Relaxed structures: amorphous Zr80Sr10Ta10 oxide

A learned potential made each cell by melting and quenching, and DFT then relaxed it at 0 K.

A cell of the glass, with its volume free (O67Sr3Ta4Zr27), relaxed in r2SCAN+rVV10:
101
Lattice="10.8346 0 0 0 10.8346 0 0 0 10.8346" pbc="T T T"
Zr 4.867 10.787 0.041
Zr 0.563 4.295 0.16
Zr 5.28 7.353 0.411
O 4.57 5.421 0.509
Zr 4.623 3.426 0.628
O 8.678 1.095 0.681
Zr 1.669 7.133 0.696
O 3.57 1.573 0.754
O 0.565 2.371 0.814
O 10.41 6.112 0.771
O 6.75 3.529 0.999
O 8.541 9.094 1.474
O 0.011 10.629 1.465
O 1.798 5.208 1.583
O 7.897 5.956 1.574
O 5.798 0.349 1.802
O 3.405 9.981 1.857
O 5.75 8.367 2.074
Zr 9.994 1.568 2.186
O 3.364 7.128 2.219
O 0.951 8.075 2.352
O 9.36 3.543 2.502
Zr 1.475 9.993 2.64
O 4.43 3.043 2.718
Ta 7.567 4.314 2.674
Zr 7.237 9.795 2.794
Zr 4.042 1.01 2.872
O 1.882 1.154 3.024
Sr 9.695 7.214 3.081
O 8.377 0.509 3.406
Zr 2.32 5.725 3.492
Zr 4.241 8.421 3.48
O 6.121 5.18 3.594
O 6.95 2.809 3.736
O 0.435 5.48 3.909
O 7.678 8.28 4.102
O 5.316 10.285 4.225
O 10.317 1.953 4.273
O 8.568 5.29 4.288
O 2.825 9.667 4.371
O 0.461 10.202 4.542
Zr 5.138 3.618 4.814
Zr 10.349 3.993 4.845
O 3.639 5.054 4.786
O 5.172 7.256 4.77
O 3.669 1.375 4.877
O 2.514 7.333 4.866
Zr 7.064 6.575 5.037
Zr 1.416 1.213 5.08
Zr 8.01 1.617 5.165
O 1.543 3.27 5.156
O 10.734 7.683 5.445
Ta 1.314 8.774 5.697
Ta 4.239 10.534 5.967
O 6.24 2.257 6.057
O 8.852 3.185 6.143
O 5.839 5.121 6.253
Zr 3.909 6.638 6.372
O 8.369 0.151 6.465
O 4.509 8.789 6.532
O 3.965 3.25 6.554
O 2.386 10.599 6.621
O 0.018 4.636 6.786
O 0.419 1.672 6.88
O 7.407 7.047 6.959
Zr 1.912 3.459 7.208
O 2.19 7.947 7.363
O 0.219 9.433 7.376
O 5.167 0.363 7.454
O 2.664 5.316 7.506
Zr 9.92 0.311 7.771
Sr 10.595 6.94 7.842
Zr 5.207 2.447 7.886
Sr 6.792 9.206 7.958
Zr 9.501 3.664 8.069
Zr 6.59 5.489 8.178
O 4.81 6.631 8.26
O 2.994 2.122 8.449
O 7.22 3.481 8.451
O 8.762 5.538 8.614
Zr 1.854 9.479 8.791
O 9.114 1.858 8.862
O 0.629 3.353 9.025
O 4.94 4.131 9.144
O 8.743 10.143 9.143
O 0.577 0.243 9.408
Zr 3.39 5.543 9.426
O 1.366 5.896 9.819
O 3.125 10.643 9.783
O 5.808 1.616 9.999
O 9.209 7.728 9.986
Zr 1.981 1.672 10.109
O 6.783 6.437 10.096
O 5.668 9.106 10.204
Zr 7.762 2.385 10.348
O 0.797 8.635 10.309
O 3.364 7.511 10.363
O 2.715 3.722 10.525
O 9.218 4.048 10.481
Ta 8.692 6.056 10.631
Zr 9.723 9.634 10.766

A cell of the glass, with its volume free (O65Sr4Ta2Zr28), relaxed in r2SCAN+rVV10:
99
Lattice="10.7859 0 0 0 10.7859 0 0 0 10.7859" pbc="T T T"
O 1.061 7.104 0.01
O 7.701 9.538 0.127
O 6.845 4.155 0.169
O 6.404 7.244 0.321
O 4.283 3.708 0.447
Zr 9.667 10.339 0.364
O 3.878 6.256 0.497
Zr 4.441 8.113 0.465
O 0.898 9.744 0.539
Zr 0.098 2.862 0.823
Zr 3.363 2.055 0.998
Zr 10.267 6.525 1.028
O 5.326 1.352 1.317
Zr 5.403 5.29 1.344
O 5.408 9.694 1.435
Zr 7.073 2.543 1.502
O 8.994 2.649 1.919
O 10.694 4.837 1.935
O 1.85 3.001 2.011
Zr 7.236 8.406 1.982
O 2.814 0.253 2.222
O 3.208 8.278 2.201
Ta 1.704 9.392 2.222
O 8.688 7.066 2.381
O 9.065 9.77 2.411
O 0.12 1.134 2.464
O 0.412 7.895 2.51
O 5.637 7.084 2.625
O 6.565 4.064 2.784
O 7.099 1.04 2.999
O 4.141 4.997 3.004
Zr 5.124 0.195 3.177
O 4.04 2.041 3.429
Sr 1.829 5.363 3.361
Zr 9.084 0.996 3.458
Sr 8.945 4.774 3.599
Zr 1.757 1.606 3.665
O 6.318 9.241 3.718
O 1.028 9.977 3.919
Zr 4.434 7.801 4.18
Zr 10.019 8.423 4.221
Zr 5.099 3.744 4.264
O 1.051 3.3 4.431
O 3.759 9.806 4.421
O 9.198 2.505 4.674
O 10.601 6.561 4.717
O 2.625 7.397 4.833
O 8.047 7.847 5.108
O 8.799 10.37 5.065
O 5.918 0.25 5.382
O 6.533 2.79 5.396
O 5.161 5.538 5.564
Ta 7.104 9.562 5.63
O 1.572 1.084 5.681
O 3.992 2.922 5.823
O 7.987 4.969 5.761
Zr 2.225 9.92 5.878
O 2.215 5.063 5.963
O 5.473 8.196 6.022
O 0.264 8.821 5.99
Zr 1.077 6.756 6.313
Zr 1.045 3.195 6.439
Zr 7.059 6.525 6.425
Zr 8.387 3.075 6.451
Zr 5.354 1.671 6.771
O 10.676 4.878 6.936
Zr 3.924 4.672 7.019
O 3.713 0.186 7.112
O 10.202 2.283 7.135
O 2.462 8.381 7.246
O 7.478 9.413 7.468
Sr 9.75 10.773 7.532
O 7.39 1.696 7.581
O 8.547 6.919 7.774
O 2.523 3.119 7.949
O 5.509 3.767 7.855
Zr 4.36 8.045 8.03
O 3.553 6.202 8.244
O 6.099 6.9 8.248
O 0.526 6.923 8.29
O 8.29 4.084 8.372
O 1.326 10.542 8.384
Zr 9.759 5.468 8.674
Zr 2.731 1.107 8.787
O 5.17 1.493 8.886
Zr 6.778 3.067 9.205
Zr 7.575 7.979 9.33
Zr 1.149 8.563 9.305
O 5.548 9.093 9.449
O 9.86 9.2 9.474
O 3.164 8.493 9.734
Sr 2.352 4.949 10.021
O 10.67 4.442 10.203
O 8.925 6.676 10.287
Zr 5.754 0.144 10.407
O 3.636 0.365 10.437
O 1.837 2.278 10.384
O 10.026 1.323 10.52
O 7.305 1.498 10.487

A cell of the glass, with its volume free (O67Sr3Ta4Zr27), relaxed in r2SCAN+rVV10:
101
Lattice="10.9642 0 0 0 10.9642 0 0 0 10.9642" pbc="T T T"
Ta 5.66 2.071 0.235
O 1.528 2.549 0.169
O 7.641 7.692 0.324
Zr 2.714 0.814 0.459
Zr 9.01 4.102 0.46
O 4.824 6.171 0.645
O 9.067 10.184 0.57
Sr 3.576 8.305 0.948
Zr 3.704 4.496 1.101
O 10.839 4.745 1.188
O 4.097 2.375 1.361
O 6.175 9.331 1.518
O 1.384 7.257 1.647
O 6.619 1.26 1.706
O 9.656 2.498 1.668
Zr 6.517 5.931 1.791
Zr 8.313 8.83 1.89
O 3.8 10.705 1.979
Zr 0.682 3.006 2.101
O 1.501 1.051 2.169
O 7.745 4.187 2.158
O 2.314 4.192 2.63
O 5.136 4.513 2.663
Zr 5.819 10.66 2.842
O 7.789 7.028 2.896
O 10.248 8.764 2.941
Zr 8.095 2.249 3.041
O 4.923 7.308 2.983
Ta 0.813 7.648 3.446
O 7.761 10.142 3.413
O 2.412 8.926 3.567
Zr 2.351 0.04 3.681
O 9.469 1.045 3.943
O 10.922 6.027 3.887
O 6.134 1.757 4.104
O 0.482 3.048 4.157
Zr 4.669 3.282 4.255
O 2.463 6.588 4.299
Ta 3.997 7.821 4.423
O 4.757 9.753 4.485
Zr 9.819 10.064 4.649
O 3.553 1.261 4.673
O 0.721 0.111 4.773
O 8.481 3.173 4.819
Zr 1.358 4.83 4.937
Sr 8.641 6.309 5.056
O 5.999 4.295 5.3
O 0.326 8.38 5.289
O 2.997 3.708 5.437
Zr 10.268 2.105 5.6
O 8.582 8.774 5.713
O 5.05 7.176 5.798
Zr 5.171 0.166 6.031
O 10.563 4.413 6.142
O 7.093 0.741 6.315
Zr 6.974 2.829 6.27
O 9.588 0.177 6.444
O 4.97 2.201 6.469
O 1.791 5.869 6.725
Zr 2.92 2.118 6.835
O 0.869 2.028 7.041
O 2.913 8.413 7.117
O 3.489 0.113 7.167
Zr 0.863 7.71 7.17
O 5.942 9.522 7.19
Zr 8.061 10.012 7.206
O 9.02 2.842 7.28
O 10.106 6.601 7.542
Zr 4.882 7.8 7.743
Ta 9.892 4.689 7.958
O 8.04 5.295 8.138
O 6.669 3.145 8.302
O 4.508 5.786 8.29
O 0.665 9.413 8.31
O 2.91 3.265 8.421
Zr 2.555 5.268 8.564
O 0.684 4.344 8.676
Zr 2.582 9.916 8.683
O 6.563 7.246 8.818
O 8.897 9.017 8.843
O 7.466 0.213 8.9
Zr 8.395 1.871 9.04
Zr 6.204 4.965 9.144
O 1.466 6.972 9.138
Zr 0.795 2.31 9.202
O 2.286 0.905 9.304
O 10.295 0.828 9.389
O 4.119 8.828 9.457
Zr 8.541 7.131 9.581
O 9.802 3.253 9.665
O 9.828 5.6 9.98
Sr 6.382 9.576 10.144
Zr 10.489 9.858 10.178
O 4.785 0.662 10.408
O 5.066 3.778 10.488
O 7.517 2.573 10.726
O 2.416 5.243 10.686
O 7.372 5.303 10.798
O 10.313 7.912 10.78
O 1.702 9.984 10.822
Zr 0.61 6.308 10.938

A cell of the glass, with its volume free (O67Sr3Ta4Zr27), relaxed in r2SCAN+rVV10:
101
Lattice="11.0207 0 0 0 11.0207 0 0 0 11.0207" pbc="T T T"
Zr 2.9 0.01 0.132
Sr 2.475 3.354 0.201
Zr 9.78 8.985 0.24
O 0.511 1.705 0.319
O 5.78 7.732 0.267
O 1.125 5.335 0.363
O 3.504 6.775 0.541
Zr 6.138 0.768 0.624
O 9.179 2.853 0.726
O 2.362 9.036 0.957
O 0.125 7.646 1.072
O 4.632 10.292 1.054
O 4.522 4.328 1.19
Zr 9.825 1.113 1.469
O 2.668 1.266 1.607
Zr 4.358 8.397 1.597
O 7.862 0.599 1.727
O 8.471 8.456 1.68
O 10.642 10.131 1.785
O 9.28 5.469 2.148
Zr 0.188 5.467 2.167
O 5.249 1.596 2.495
Zr 0.98 8.905 2.619
O 1.008 3.65 2.809
Zr 5.256 3.712 2.873
O 5.88 8.549 3.105
O 10.396 1.488 3.338
O 7.133 3.557 3.316
O 1.001 6.884 3.341
Ta 7.782 8.059 3.32
O 6.917 6.336 3.438
O 2.218 10.409 3.381
Zr 3.382 1.108 3.491
O 3.414 8.077 3.573
Zr 8.483 4.961 3.949
O 4.508 5.361 3.964
Sr 7.609 1.159 4.184
O 3.872 2.947 4.224
Ta 0.112 2.943 4.346
O 10.628 5.011 4.408
Zr 5.049 7.19 4.58
O 9.163 7.227 4.588
O 7.907 9.543 4.578
O 9.208 3.093 4.712
O 0.61 8.893 4.669
O 1.629 1.755 4.933
O 4.165 0.007 5.073
Zr 2.621 9.386 5.114
Zr 0.301 6.869 5.324
Zr 3.644 4.39 5.669
O 6.633 7.271 5.83
O 1.797 5.429 5.879
O 7.838 4.822 5.952
O 4.291 8.644 6.128
Zr 8.18 8.466 6.322
O 4.427 6.134 6.43
O 8.289 1.497 6.49
O 0.042 3.094 6.48
O 1.782 7.967 6.682
O 5.221 3.734 6.823
O 2.259 10.487 6.849
Zr 8.908 3.206 6.861
Zr 1.709 1.543 7.002
O 2.61 3.397 7.051
Zr 4.645 10.715 7.127
Zr 6.391 5.447 7.204
O 10.625 5.934 7.232
O 10.075 8.49 7.238
O 6.017 0.961 7.622
O 7.137 9.436 7.645
Zr 1.175 4.644 7.741
O 0.017 0.376 7.765
O 7.985 6.796 7.827
O 3.583 1.292 7.861
Zr 3.624 7.557 7.858
Zr 0.884 9.412 8.051
O 7.34 3.926 8.32
Sr 8.073 0.398 8.603
O 4.658 9.274 8.615
Zr 5.16 2.506 8.701
Ta 9.634 6.884 8.703
O 2.214 5.986 8.847
O 5.385 6.707 8.805
O 9.52 2.438 8.92
O 1.183 2.716 8.908
O 2.374 8.509 9.188
O 4.423 4.172 9.544
Zr 6.449 8.558 9.522
Ta 11.012 1.329 9.581
O 9.677 5.294 9.642
O 10.976 8.097 9.616
O 1.45 10.882 9.668
O 8.493 8.104 9.904
O 6.757 2.16 10.23
Zr 8.254 3.781 10.294
O 4.276 1.311 10.397
O 6.735 10.313 10.393
O 9.752 10.96 10.436
Zr 5.147 5.63 10.75
Zr 1.713 7.161 10.696
O 7.008 5.118 11.011

A cell of the glass, with its volume free (O68Sr4Ta4Zr27), relaxed in r2SCAN+rVV10:
103
Lattice="11.1642 0 0 0 11.1642 0 0 0 11.1642" pbc="T T T"
Zr 6.901 5.474 0.174
O 7.284 7.545 0.152
Zr 5.935 0.184 0.272
O 5.471 9.428 0.356
O 2.08 5.501 0.575
Sr 3.889 3.146 0.726
O 8.014 10.993 0.783
O 0.254 3.752 0.902
O 1.695 9.439 0.912
Zr 0.751 0.013 1.277
O 8.055 4.409 1.544
Zr 9.601 3.009 1.592
O 2.41 1.235 1.671
O 3.651 7.708 1.72
Zr 5.691 7.857 1.806
O 5.129 1.15 1.929
O 10.307 9.719 1.889
O 10.513 1.24 2.277
O 6.093 5.914 2.315
O 0.548 7.178 2.256
Zr 1.103 5.04 2.378
Zr 8.915 11.136 2.607
O 8.145 1.951 2.737
O 2.789 4.169 2.682
O 8.445 7.19 2.693
Zr 2.09 8.646 2.711
O 10.042 4.438 3.209
Ta 3.191 0.659 3.291
Zr 7.896 5.347 3.3
O 1.413 10.664 3.266
Zr 10.068 8.079 3.39
O 6.987 10.938 3.447
O 3.796 10.037 3.458
Zr 6.275 1.811 3.595
O 5.899 8.46 3.807
O 6.567 3.801 4.042
O 4.161 2.108 4.196
O 9.113 9.765 4.225
Sr 4.315 5.096 4.265
O 2.943 7.411 4.34
O 0.734 8.676 4.424
O 1.157 5.327 4.473
O 10.283 6.792 4.855
O 2.201 0.917 4.969
Ta 7.199 9.722 4.993
Zr 10.482 4.584 5.268
Zr 4.292 8.629 5.278
O 8.274 5.248 5.368
O 6.5 1.578 5.536
Zr 1.141 10.382 5.498
Zr 1.116 6.99 5.683
O 0.74 3.089 5.812
O 7.715 8.096 5.809
O 5.505 10.223 5.842
O 9.369 2.908 6
Zr 2.685 2.531 6.161
Zr 7.277 3.396 6.168
O 2.886 9.714 6.331
O 10.884 0.16 6.448
O 5.193 7.21 6.355
O 3.355 4.356 6.516
O 7.838 10.769 6.47
O 5.858 4.822 6.591
O 11.087 5.664 6.93
Zr 7.213 6.427 6.901
O 0.614 8.712 7.001
O 2.648 7.016 7.079
Zr 10.735 2.029 7.281
Sr 9.471 9.259 7.342
Zr 6.196 0.386 7.449
O 4.137 1.312 7.514
O 1.646 1.744 7.73
Zr 4.183 5.812 7.746
O 8.169 4.375 7.837
O 6.661 2.346 7.856
O 8.735 7.075 8.123
Zr 2.247 8.753 8.273
O 9.256 1.31 8.564
Zr 9.814 5.431 8.595
O 6.145 9.85 8.635
O 6.105 6.427 8.696
O 10.96 3.578 8.773
Ta 3.009 1.144 9.074
O 4.003 7.988 9.175
O 2.292 10.616 9.158
O 2.983 5.358 9.397
Zr 7.63 3.067 9.507
Zr 5.999 8.205 9.739
O 9.14 9.718 9.67
O 7.067 0.891 9.86
O 1.483 7.925 9.874
O 2.293 2.593 10.128
O 10.989 5.898 10.108
Ta 9.054 0.322 10.198
Zr 1.136 4.342 10.193
O 8.424 4.936 10.189
O 4.425 0.982 10.354
O 6.069 3.731 10.622
O 10.872 0.373 10.778
Zr 3.048 7.021 10.873
O 8.913 2.318 11.012
O 5.054 6.605 11.145
Sr 10.506 8.127 11.06

A cell of the glass, with its volume free (O65Sr4Ta2Zr28), relaxed in r2SCAN+rVV10:
99
Lattice="10.9527 0 0 0 10.9527 0 0 0 10.9527" pbc="T T T"
Sr 0.949 7.146 0.268
Sr 9.445 10.496 0.342
O 5.598 8.518 0.381
Zr 5.68 10.551 0.43
Zr 6.37 3.165 0.478
O 10.022 5.477 0.655
O 0.743 0.51 1.203
O 6.252 5.855 1.224
O 4.563 3.271 1.28
Zr 7.265 7.733 1.27
O 9.3 8.291 1.256
O 3.94 0.008 1.584
O 7.369 9.95 1.579
O 10.768 3.035 1.771
O 3.205 7.918 1.861
Zr 2.122 9.806 1.948
O 6.27 1.248 1.991
O 7.624 3.784 2.082
O 0.685 8.437 2.33
Zr 9.534 4.486 2.514
O 8.437 6.323 2.628
Zr 4.309 1.868 2.67
Ta 0.46 1.522 2.808
O 2.304 2.03 3.005
Zr 6.533 5.291 3.117
O 6.227 7.701 3.145
Zr 9.933 7.844 3.123
O 9.408 1.002 3.23
Zr 7.477 0.12 3.288
O 4.525 5.739 3.426
O 10.885 5.914 3.413
Zr 4.205 7.74 3.555
O 0.853 10.706 3.648
O 5.336 3.486 3.962
O 8.601 9.14 4.061
O 3.075 9.461 4.148
O 4.778 1.048 4.439
O 8.882 3.986 4.434
O 6.187 9.979 4.398
O 0.26 2.485 4.585
O 7.321 6.28 4.901
O 7.467 1.417 4.973
O 2.058 4.361 5.018
Zr 1.049 6.131 5.09
O 2.983 6.794 5.096
Zr 4.055 4.788 5.2
O 0.163 8.085 5.175
Zr 7.106 8.301 5.247
Zr 9.392 1.905 5.324
Zr 1.36 9.946 5.452
O 5.045 8.093 5.621
Zr 4.501 10.319 5.593
O 2.549 0.558 5.833
Zr 5.812 2.344 5.78
Zr 1.907 2.444 5.932
O 3.858 2.955 6.107
O 6.234 4.393 6.119
Zr 8.481 5.149 6.124
O 10.723 0.49 6.166
O 10.453 5.682 6.414
O 9.214 3.216 6.811
O 8.492 7.511 6.819
O 5.146 0.724 6.937
O 3.208 9.385 6.992
O 6.665 9.505 7.137
O 4.01 5.34 7.232
O 1.58 6.701 7.221
Zr 3.758 7.394 7.276
Zr 10.514 7.739 7.36
O 0.734 9.367 7.412
O 8.441 0.783 7.696
O 1.413 3.15 7.692
O 6.611 2.601 7.92
Zr 5.861 4.853 8.138
Zr 10.429 10.938 8.129
O 7.966 5.113 8.163
O 5.755 6.975 8.269
Zr 6.462 0.438 8.415
Zr 1.056 5.023 8.372
Zr 7.412 8.299 8.583
Zr 8.639 2.691 8.683
O 9.501 9.143 8.658
O 1.34 0.413 8.933
O 10.293 4.056 9.138
O 10.537 6.582 9.091
O 3.196 7.859 9.13
Zr 2.745 9.9 9.127
O 4.559 10.697 9.552
O 9.896 1.361 9.651
O 7.195 9.921 9.751
O 5.431 4.303 9.937
Ta 9.116 5.454 10.001
O 1.957 5.116 10.05
O 7.93 6.978 10.211
O 6.619 1.397 10.341
Sr 1.037 2.41 10.409
O 8.109 3.829 10.388
Sr 4.269 6.382 10.909
O 1.886 9.414 10.899
